Relaxed surfaces of Ag2HgGeTe2S2 (C2)

Miller indices refer to the conventional cell with roughly a = 13.5 Å, b = 6.0 Å, c = 6.1 Å, beta = 115.2°. A slab's termination, or an adsorbate's site, needn't be the most stable one. Unless it was free, the lattice is the bulk crystal's, which may come from another functional.

A (101) slab (8 Ag, 4 Ge, 4 Hg, 8 S and 8 Te atoms), relaxed in r2SCAN+rVV10 with the first 16 atoms held:
32
Lattice="5.9286 0 0 0 16.6466 0 0 0 21.3805" pbc="T T F"
Ag 3.096 3.636 9.344
Te 1.216 5.754 9.54
S 1.476 14.551 9.466
Hg 2.637 8.142 9.618
Ge 2.621 16.466 9.618
Te 1.216 10.531 9.697
S 1.476 1.733 9.771
Ag 3.096 12.649 9.893
Ag 0.132 13.995 11.487
S 4.441 8.263 11.61
Te 4.18 16.113 11.684
Hg 5.602 1.854 11.762
Te 4.18 4.243 11.84
Ge 5.585 10.178 11.762
S 4.441 12.092 11.914
Ag 0.132 6.361 12.037
Te 3.812 12.145 7.146
S 4.442 4.064 7.239
Te 3.893 -0.001 7.382
S 4.164 7.757 7.399
Ge 5.139 5.944 7.984
Ag 5.071 9.969 8.029
Hg 5.261 14.216 8.035
Ag 5.493 2.011 8.251
Ag 2.528 7.986 13.13
Hg 2.297 12.427 13.346
Ag 2.107 0.027 13.352
Ge 2.175 4.053 13.397
S 1.199 2.239 13.981
Te 0.928 9.998 13.998
S 1.477 5.933 14.142
Te 0.848 14.498 14.234
